Relaxed crystal structures

CuRuO4 (I41md), relaxed in r2SCAN:
{"group": "I4_1md", "cell": {"a": 6.343, "c": 6.012}, "sites": [["Cu", "4a", 0, 0, 0], ["Ru", "4a", 0, 0, 0.5105], ["O", "8b", 0, 0.3039, 1.0023], ["O", "8b", 0, 0.301, 0.5168]]}
